Relaxed crystal structures

Ba3Mo2O6N2 (R-3m), relaxed in r2SCAN:
{"group": "R-3m", "cell": {"a": 5.99, "c": 21.422}, "sites": [["Ba", "3a", 0, 0, 0], ["Ba", "6c", 0, 0, 0.2016], ["Mo", "6c", 0, 0, 0.4068], ["O", "18h", 0.167, 0.833, 0.1017], ["N", "6c", 0, 0, 0.3263]]}

LiBaAl3N4 (P-1), relaxed in r2SCAN:
{"group": "P-1", "cell": {"a": 5.923, "b": 7.611, "c": 10.118, "alpha": 83.01, "beta": 76.63, "gamma": 79.44}, "sites": [["Ba", "2i", 0.0017, 0.1353, 0.1285], ["Ba", "2i", 0.0266, 0.3844, 0.3725], ["Li", "2i", 0.5274, 0.6651, 0.8938], ["Al", "2i", 0.5525, 0.9525, 0.1243], ["Al", "2i", 0.5661, 0.2028, 0.368], ["Al", "2i", 0.5305, 0.4375, 0.625], ["Al", "2i", 0.8216, 0.5574, 0.1014], ["Li", "2i", 0.7713, 0.8274, 0.3555], ["Al", "2i", 0.8217, 0.0606, 0.6019], ["Al", "2i", 0.8295, 0.2892, 0.853], ["N", "2i", 0.602, 0.9236, 0.7176], ["N", "2i", 0.6416, 0.1342, 0.9719], ["N", "2i", 0.6502, 0.4141, 0.2392], ["N", "2i", 0.612, 0.6479, 0.4965], ["N", "2i", 0.1648, 0.4881, 0.0817], ["N", "2i", 0.207, 0.715, 0.3278], ["N", "2i", 0.1536, 0.9359, 0.5883], ["N", "2i", 0.1719, 0.2089, 0.8526]]}

BaMg3GeN4 (P-1), relaxed in r2SCAN:
{"group": "P-1", "cell": {"a": 6.166, "b": 7.917, "c": 10.523, "alpha": 83.06, "beta": 76.56, "gamma": 79.4}, "sites": [["Ba", "2i", -0.0128, 0.1192, 0.1268], ["Ba", "2i", -0.0112, 0.3703, 0.3738], ["Ge", "2i", 0.5617, 0.7084, 0.8668], ["Mg", "2i", 0.5413, 0.9344, 0.127], ["Mg", "2i", 0.5245, 0.1769, 0.3841], ["Mg", "2i", 0.5568, 0.4484, 0.626], ["Mg", "2i", 0.8031, 0.5548, 0.1031], ["Ge", "2i", 0.8329, 0.7933, 0.3516], ["Mg", "2i", 0.8185, 0.0565, 0.6035], ["Mg", "2i", 0.8058, 0.3227, 0.8542], ["N", "2i", 0.6565, 0.8927, 0.7413], ["N", "2i", 0.6188, 0.1668, 0.9937], ["N", "2i", 0.6082, 0.3881, 0.2265], ["N", "2i", 0.6452, 0.6555, 0.47], ["N", "2i", 0.1749, 0.4337, 0.0971], ["N", "2i", 0.1472, 0.7018, 0.3486], ["N", "2i", 0.1832, 0.9864, 0.5906], ["N", "2i", 0.1699, 0.214, 0.8265]]}

BaMg2Ga2N4 (P4/m), relaxed in r2SCANh:
{"group": "P4/m", "cell": {"a": 8.383, "c": 3.397}, "sites": [["Ba", "1a", 0, 0, 0], ["Ba", "1d", 0.5, 0.5, 0.5], ["Ga", "4j", 0.2032, 0.356, 0], ["Mg", "4k", 0.3372, 0.1235, 0.5], ["N", "4j", 0.4163, 0.2351, 0], ["N", "4k", 0.1144, 0.2681, 0.5]]}

Li2BaGe2N4 (P4/m), relaxed in r2SCANh:
{"group": "P4/m", "cell": {"a": 8.234, "c": 3.228}, "sites": [["Ba", "1a", 0, 0, 0], ["Ba", "1d", 0.5, 0.5, 0.5], ["Ge", "4j", 0.2198, 0.3478, 0], ["Li", "4k", 0.358, 0.1122, 0.5], ["N", "4j", 0.4269, 0.2383, 0], ["N", "4k", 0.1242, 0.2713, 0.5]]}

LiBaAl3N4 (P42/m), relaxed in r2SCAN:
{"group": "P4_2/m", "cell": {"a": 8.096, "c": 6.629}, "sites": [["Ba", "2e", 0, 0, 0.25], ["Ba", "2b", 0.5, 0.5, 0], ["Al", "8k", 0.1979, 0.3574, 0.2524], ["Al", "4j", 0.3356, 0.1358, 0], ["Li", "4j", 0.885, 0.3452, 0], ["N", "8k", 0.411, 0.234, 0.2412], ["N", "4j", 0.1272, 0.2653, 0], ["N", "4j", 0.2938, 0.9069, 0]]}

BaMgBeAl2N4 (P42/m), relaxed in r2SCAN:
{"group": "P4_2/m", "cell": {"a": 8.004, "c": 6.603}, "sites": [["Ba", "2e", 0, 0, 0.25], ["Ba", "2b", 0.5, 0.5, 0], ["Al", "8k", 0.1908, 0.3621, 0.256], ["Be", "4j", 0.3225, 0.147, 0], ["Mg", "4j", 0.876, 0.3346, 0], ["N", "8k", 0.4039, 0.2305, 0.2319], ["N", "4j", 0.1207, 0.2808, 0], ["N", "4j", 0.2769, 0.9071, 0]]}

LiBaAl3N4 (P42/m), relaxed in HSEsol:
{"group": "P4_2/m", "cell": {"a": 8.027, "c": 6.581}, "sites": [["Ba", "2e", 0, 0, 0.25], ["Ba", "2b", 0.5, 0.5, 0], ["Al", "8k", 0.1978, 0.3571, 0.252], ["Al", "4j", 0.3358, 0.1353, 0], ["Li", "4j", 0.8841, 0.3433, 0], ["N", "8k", 0.411, 0.2344, 0.2417], ["N", "4j", 0.1263, 0.2638, 0], ["N", "4j", 0.293, 0.9062, 0]]}

LiBaAl3N4 (I41/a), relaxed in r2SCAN:
{"group": "I4_1/a", "origin": 2, "cell": {"a": 11.402, "c": 13.359}, "sites": [["Ba", "16f", 0.7614, 0.0002, 0.8118], ["Li", "16f", 0.9841, 0.8887, 0.6834], ["Al", "16f", 0.9781, 0.9083, 0.9401], ["Al", "16f", 0.9683, 0.9171, 0.1919], ["Al", "16f", 0.9792, 0.9124, 0.4339], ["N", "16f", 0.9405, 0.0986, 0.69], ["N", "16f", 0.9511, 0.0797, 0.9321], ["N", "16f", 0.9312, 0.0897, 0.18], ["N", "16f", 0.9257, 0.0791, 0.4492]]}

LiBaAl3N4 (I4/m), relaxed in r2SCAN:
{"group": "I4/m", "cell": {"a": 11.458, "c": 6.623}, "sites": [["Ba", "2a", 0, 0, 0], ["Ba", "2b", 0, 0, 0.5], ["Ba", "4d", 0, 0.5, 0.25], ["Al", "16i", 0.7777, 0.0798, 0.2543], ["Al", "8h", 0.7359, 0.9024, 0], ["Li", "8h", 0.6242, 0.2341, 0], ["N", "16i", 0.8228, 0.912, 0.2416], ["N", "8h", 0.6961, 0.0697, 0], ["N", "8h", 0.6033, 0.8058, 0]]}

BaMg3GeN4 (I4/m), relaxed in r2SCAN:
{"group": "I4/m", "cell": {"a": 11.897, "c": 6.913}, "sites": [["Ba", "2a", 0, 0, 0], ["Ba", "2b", 0, 0, 0.5], ["Ba", "4d", 0, 0.5, 0.25], ["Mg", "16i", 0.769, 0.1045, 0.2465], ["Ge", "8h", 0.7244, 0.9228, 0], ["Mg", "8h", 0.5814, 0.22, 0], ["N", "16i", 0.8091, 0.9209, 0.2355], ["N", "8h", 0.6741, 0.076, 0], ["N", "8h", 0.6014, 0.8243, 0]]}
